Relaxed structures from a DFT study of the C11b MoSi2(110) / about 10 Å of melt-quenched TaN / C11b MoSi2(110) junction

They can include metastable forms and reference structures, such as a clean host or a free molecule. Learned potentials proposed many of the starting structures, and made any amorphous part.

One of the parted halves (25 Mo, 37 N, 50 Si and 37 Ta atoms), relaxed in r2SCAN with the first 30 atoms held:
149
Lattice="7.8366 0 0 -3.8877 11.2934 0 0 0 44" pbc="T T F"
Mo 1.962 1.129 6.5
Si 4.567 1.143 6.5
Si 7.194 1.116 6.5
Si 0.655 3.401 6.5
Si 3.282 3.375 6.5
Mo 5.887 3.388 6.5
Si -0.63 5.633 6.5
Mo 1.974 5.647 6.5
Si 4.579 5.66 6.5
Mo -1.938 7.905 6.5
Si 0.667 7.919 6.5
Si 3.294 7.892 6.5
Si -3.245 10.177 6.5
Si -0.618 10.151 6.5
Mo 1.987 10.164 6.5
Mo 0 0 8.764
Si 2.605 0.013 8.764
Si 1.32 2.245 8.764
Mo 3.924 2.259 8.764
Si 6.529 2.272 8.764
Mo 0.012 4.517 8.764
Si 2.617 4.531 8.764
Si 5.244 4.504 8.764
Si -1.295 6.789 8.764
Si 1.332 6.763 8.764
Mo 3.937 6.776 8.764
Si -2.58 9.021 8.764
Mo 0.025 9.035 8.764
Si 2.629 9.048 8.764
Si 1.344 11.28 8.764
Mo 1.958 1.129 11.023
Si 4.568 1.145 11.026
Si 7.191 1.119 11.036
Si 0.654 3.4 11.041
Si 3.279 3.384 11.021
Mo 5.885 3.386 11.03
Si -0.628 5.627 11.033
Mo 1.983 5.648 11.023
Si 4.585 5.653 11.033
Mo -1.938 7.903 11.022
Si 0.668 7.917 11.023
Si 3.301 7.894 11.023
Si -3.248 10.178 11.036
Si -0.624 10.153 11.001
Mo 1.985 10.163 11.017
Si 2.592 0.011 13.255
Si 1.308 2.253 13.316
Mo 3.905 2.27 13.276
Si 6.54 2.273 13.323
Mo 0.034 4.523 13.287
Si 2.624 4.523 13.342
Si 5.251 4.511 13.33
Si 1.362 6.727 13.262
Si -1.283 6.781 13.28
Mo 3.954 6.777 13.306
Si -2.579 9.03 13.304
Mo 0.024 9.043 13.261
Si 2.637 9.052 13.282
Si 1.347 11.284 13.279
Mo 3.94 11.287 13.296
Si 0.582 7.791 15.297
Si 4.52 1.214 15.406
Mo 1.942 1.102 15.508
Mo 5.923 3.4 15.48
Si 3.206 7.919 15.484
Mo 1.962 10.159 15.511
Si 0.657 3.358 15.622
Si 3.263 3.388 15.605
Si -0.68 5.631 15.615
Mo 1.955 5.708 15.58
Si 4.628 5.718 15.597
Mo -1.892 7.916 15.552
Si -3.229 10.153 15.59
Si -0.67 10.182 15.56
Si 7.179 1.161 15.687
N 0.525 10.183 17.045
Ta 1.432 8.336 17.709
Ta 5.351 0.697 17.777
Ta 4.313 4.428 17.797
Ta 0.274 4.527 17.833
N 1.065 6.416 17.806
Ta 4.269 8.284 17.799
Ta 0.368 0.082 17.913
Ta 2.253 2.438 17.948
Ta -1.135 6.825 18.177
Ta -0.927 10.166 18.461
N 2.341 4.42 18.645
N 4.404 2.479 18.654
N 6.132 4.804 18.789
N -2.855 9.707 18.971
N 1.99 0.725 19.104
N 0.418 2.905 19.159
N 6.81 0.845 19.334
N -0.165 8.386 19.25
N 4.978 7.084 19.422
Ta 2.868 6.361 19.461
N 2.677 8.49 19.454
N 0.577 11.049 19.552
Ta 6.272 2.917 19.842
Ta 2.297 10.338 20.245
Ta 3.579 1.411 20.305
Ta 1.411 4.2 20.506
Ta 0.547 1.21 20.695
Ta 5.421 5.568 20.786
Ta 4.458 8.51 20.823
N 3.476 4.936 20.944
N 1.275 6.26 21.021
N -0.821 4.229 21.291
Ta 0.33 8.039 21.266
N 2.106 2.538 21.39
N 4.192 10.515 21.354
N 4.907 2.327 21.553
N -1.506 8.73 21.697
N 3.081 0.137 21.769
N 1.584 9.527 21.968
Ta 2.974 6.471 22.453
Ta 6.554 2.599 22.845
Ta 3.828 3.754 22.751
Ta -2.092 10.412 22.776
Ta -0.036 5.109 22.925
N 4.848 5.477 22.947
N 3.948 8.248 22.955
Ta 3.023 11.091 23.045
Ta 4.289 0.895 23.147
Ta -2.02 7.239 23.075
N 1.943 4.61 23.151
Ta 1.418 2.189 23.321
N 0.109 7.283 23.389
Ta 1.592 8.734 23.959
N 2.507 0.64 24.306
N -0.283 1.447 24.365
N 1.425 10.836 24.393
N 2.511 6.96 24.707
N -1.994 9.464 24.654
Ta 5.759 4.586 24.935
N 3.804 4.026 25.023
Ta 2.147 5.036 25.061
Ta 4.091 8.382 25.14
N -2.304 6.767 25.291
Ta -0.322 7.006 25.303
Ta -0.3 10.324 25.39
Ta 3.116 2.204 25.536
N 0.088 5.066 25.466
Ta -3.121 11.246 25.456
Ta 5.888 1.191 25.666
Ta 0.211 2.986 25.7
N 0.516 8.652 25.937
N 5.989 3.041 26.276
N 3.704 9.848 26.318

One of the parted halves (25 Mo, 37 N, 50 Si and 37 Ta atoms), relaxed in r2SCAN with the first 30 atoms held:
149
Lattice="7.8366 0 0 -3.8877 11.2934 0 0 0 44" pbc="T T F"
Mo 1.962 1.129 6.5
Si 4.567 1.143 6.5
Si 7.194 1.116 6.5
Si 0.655 3.401 6.5
Si 3.282 3.375 6.5
Mo 5.887 3.388 6.5
Si -0.63 5.633 6.5
Mo 1.974 5.647 6.5
Si 4.579 5.66 6.5
Mo -1.938 7.905 6.5
Si 0.667 7.919 6.5
Si 3.294 7.892 6.5
Si -3.245 10.177 6.5
Si -0.618 10.151 6.5
Mo 1.987 10.164 6.5
Mo 0 0 8.764
Si 2.605 0.013 8.764
Si 1.32 2.245 8.764
Mo 3.924 2.259 8.764
Si 6.529 2.272 8.764
Mo 0.012 4.517 8.764
Si 2.617 4.531 8.764
Si 5.244 4.504 8.764
Si -1.295 6.789 8.764
Si 1.332 6.763 8.764
Mo 3.937 6.776 8.764
Si -2.58 9.021 8.764
Mo 0.025 9.035 8.764
Si 2.629 9.048 8.764
Si 1.344 11.28 8.764
Mo 1.966 1.127 11.032
Si 4.571 1.14 11.04
Si 7.189 1.118 11.026
Si 0.66 3.388 10.994
Si 3.286 3.372 11.037
Mo 5.882 3.383 11.031
Si -0.634 5.632 10.987
Mo 1.974 5.645 11.027
Si 4.574 5.649 11.018
Mo -1.939 7.914 11.019
Si 0.671 7.923 11.024
Si 3.289 7.895 11.038
Si -3.251 10.186 11.029
Si -0.616 10.163 11.02
Mo 1.986 10.166 11.044
Mo 0.005 4.495 13.216
Si -1.318 6.793 13.199
Mo 0.002 0.007 13.306
Si 2.611 0.013 13.326
Si 1.317 2.221 13.272
Mo 3.931 2.247 13.33
Si 6.525 2.251 13.322
Si 2.629 4.518 13.319
Si 1.343 6.765 13.283
Mo 3.934 6.767 13.296
Si -2.58 9.044 13.261
Mo 0.03 9.058 13.304
Si 2.624 9.075 13.345
Si 1.348 11.29 13.347
Si 5.227 4.496 13.351
Si -0.593 5.688 15.226
Si 0.686 3.437 15.343
Mo 1.932 5.613 15.526
Mo -1.882 7.897 15.461
Si 0.606 7.903 15.454
Si 3.433 7.9 15.463
Si -3.171 10.173 15.488
Si 4.516 1.119 15.613
Mo 1.897 1.158 15.584
Si 3.209 3.345 15.577
Mo 5.915 3.377 15.599
Si -0.605 10.194 15.618
Si 7.133 1.125 15.663
Si 4.555 5.65 15.652
Mo 2.05 10.141 15.68
Ta -1.272 5.677 17.527
N -1.852 7.691 17.536
Ta 2.021 7.827 17.512
N 1.713 1.394 17.753
Ta 0.268 2.875 17.771
N 6.077 3.611 17.843
Ta 4.004 4.155 17.834
N 2.962 9.561 17.848
Ta 5.553 1.431 18.046
Ta -0.306 9.05 17.999
Ta -3.644 11.195 17.953
N 0.243 6.983 18.374
Ta 4.522 8.288 18.585
N 0.634 11.018 18.686
N -2.066 10.042 18.789
Ta 1.47 5.427 18.937
N 4.018 2.417 19.109
Ta 2.767 0.612 19.227
N 2.813 7.201 19.338
N 0.588 3.558 19.666
Ta 2.136 10.037 19.79
Ta -0.827 6.964 20.134
N 0.371 8.821 20.329
Ta 4.106 5.93 20.438
Ta 5.489 3.225 20.468
Ta -0.151 1.229 20.626
Ta 2.731 3.304 20.564
N 5.15 7.785 20.568
N 1.907 1.544 20.744
N 6.068 5.097 20.844
Ta -2.753 9.909 20.839
N 2.179 5.306 20.895
Ta 1.737 7.405 21.307
Ta 0.254 4.541 21.449
N 5.67 0.114 21.475
N 3.103 9.083 21.563
N 4.185 2.903 21.941
Ta 0.143 10.133 21.912
N -0.807 2.692 22.04
N -0.158 6.545 22.054
N 0.495 0.046 22.211
N -1.65 9.182 22.57
N 4.07 5.846 22.652
Ta 4.322 7.92 22.743
Ta 5.451 1.622 22.91
N 1.549 3.882 22.889
Ta -1.818 5.563 23.044
N 3.423 0.496 23.245
Ta 2.835 10.448 23.287
N 2.031 7.375 23.4
Ta 2.783 2.425 23.573
Ta -0.153 7.896 23.631
N 0.932 9.686 23.809
Ta -2.248 10.816 23.842
Ta -0.192 3.307 24.06
Ta 2.373 5.493 24.132
N 4.262 9.156 24.437
N -1.977 6.997 24.572
N 1.129 1.61 24.707
N 6.206 4.487 24.919
N 3.56 3.983 24.979
Ta 4.334 0.013 25.111
Ta 2.159 8.499 25.192
Ta 7.197 0.878 25.434
Ta 5.11 2.773 25.462
N 1.042 4.499 25.6
Ta -0.305 5.952 25.705
N 3.077 6.736 25.731
Ta -1.838 8.709 25.736
N 2.292 10.486 25.706
Ta 4.722 5.682 25.768
N 0.164 7.953 25.798
N -1.338 10.607 25.779
Ta 2.143 2.929 26.047

One of the parted halves (25 Mo and 50 Si atoms), relaxed in r2SCAN with the first 30 atoms held:
75
Lattice="7.8366 0 0 -3.8877 11.2934 0 0 0 44" pbc="T T F"
Mo 1.397 0.323 34.848
Si 4.001 0.336 34.848
Si 6.629 0.309 34.848
Si 0.089 2.595 34.848
Si 2.716 2.568 34.848
Mo 5.321 2.581 34.848
Si -1.196 4.827 34.848
Mo 1.409 4.84 34.848
Si 4.013 4.854 34.848
Si 0.101 7.112 34.848
Si 2.729 7.086 34.848
Mo 5.333 7.099 34.848
Si -1.183 9.344 34.848
Mo 1.421 9.358 34.848
Si 4.026 9.371 34.848
Si 0.754 1.439 37.112
Mo 3.359 1.452 37.112
Si 5.963 1.465 37.112
Mo -0.553 3.711 37.112
Si 2.051 3.724 37.112
Si 4.679 3.697 37.112
Si -1.861 5.983 37.112
Si 0.767 5.956 37.112
Mo 3.371 5.97 37.112
Mo -0.541 8.228 37.112
Si 2.063 8.242 37.112
Si 4.691 8.215 37.112
Si -1.849 10.5 37.112
Si 0.779 10.474 37.112
Mo 3.383 10.487 37.112
Si 0.765 1.422 28.065
Si 5.954 1.484 28.065
Si 2.042 3.743 28.065
Si 4.69 3.68 28.065
Si 0.778 5.939 28.065
Si -1.87 6.002 28.065
Si 4.702 8.198 28.065
Si 2.054 8.26 28.065
Si -1.858 10.518 28.065
Si 0.79 10.457 28.065
Mo 3.36 1.453 28.157
Mo -0.552 3.712 28.157
Mo 3.372 5.97 28.157
Mo -0.54 8.229 28.157
Mo 3.384 10.488 28.157
Mo 1.397 0.323 30.349
Si 4 0.34 30.302
Si 6.631 0.307 30.302
Si 0.088 2.598 30.302
Si 2.719 2.566 30.302
Mo 5.322 2.582 30.349
Si -1.193 4.825 30.302
Mo 1.41 4.841 30.349
Si 4.013 4.857 30.302
Si 0.1 7.116 30.302
Si 2.731 7.083 30.302
Mo 5.334 7.099 30.349
Si -1.181 9.342 30.302
Mo 1.422 9.358 30.349
Si 4.025 9.374 30.302
Si 0.751 1.445 32.582
Mo 3.359 1.452 32.597
Si 5.967 1.46 32.582
Mo -0.553 3.711 32.597
Si 2.055 3.719 32.582
Si 4.676 3.703 32.582
Si -1.857 5.978 32.582
Si 0.764 5.962 32.582
Mo 3.372 5.97 32.597
Mo -0.541 8.229 32.597
Si 2.067 8.236 32.582
Si 4.688 8.221 32.582
Si -1.845 10.495 32.582
Si 0.776 10.479 32.582
Mo 3.384 10.487 32.597
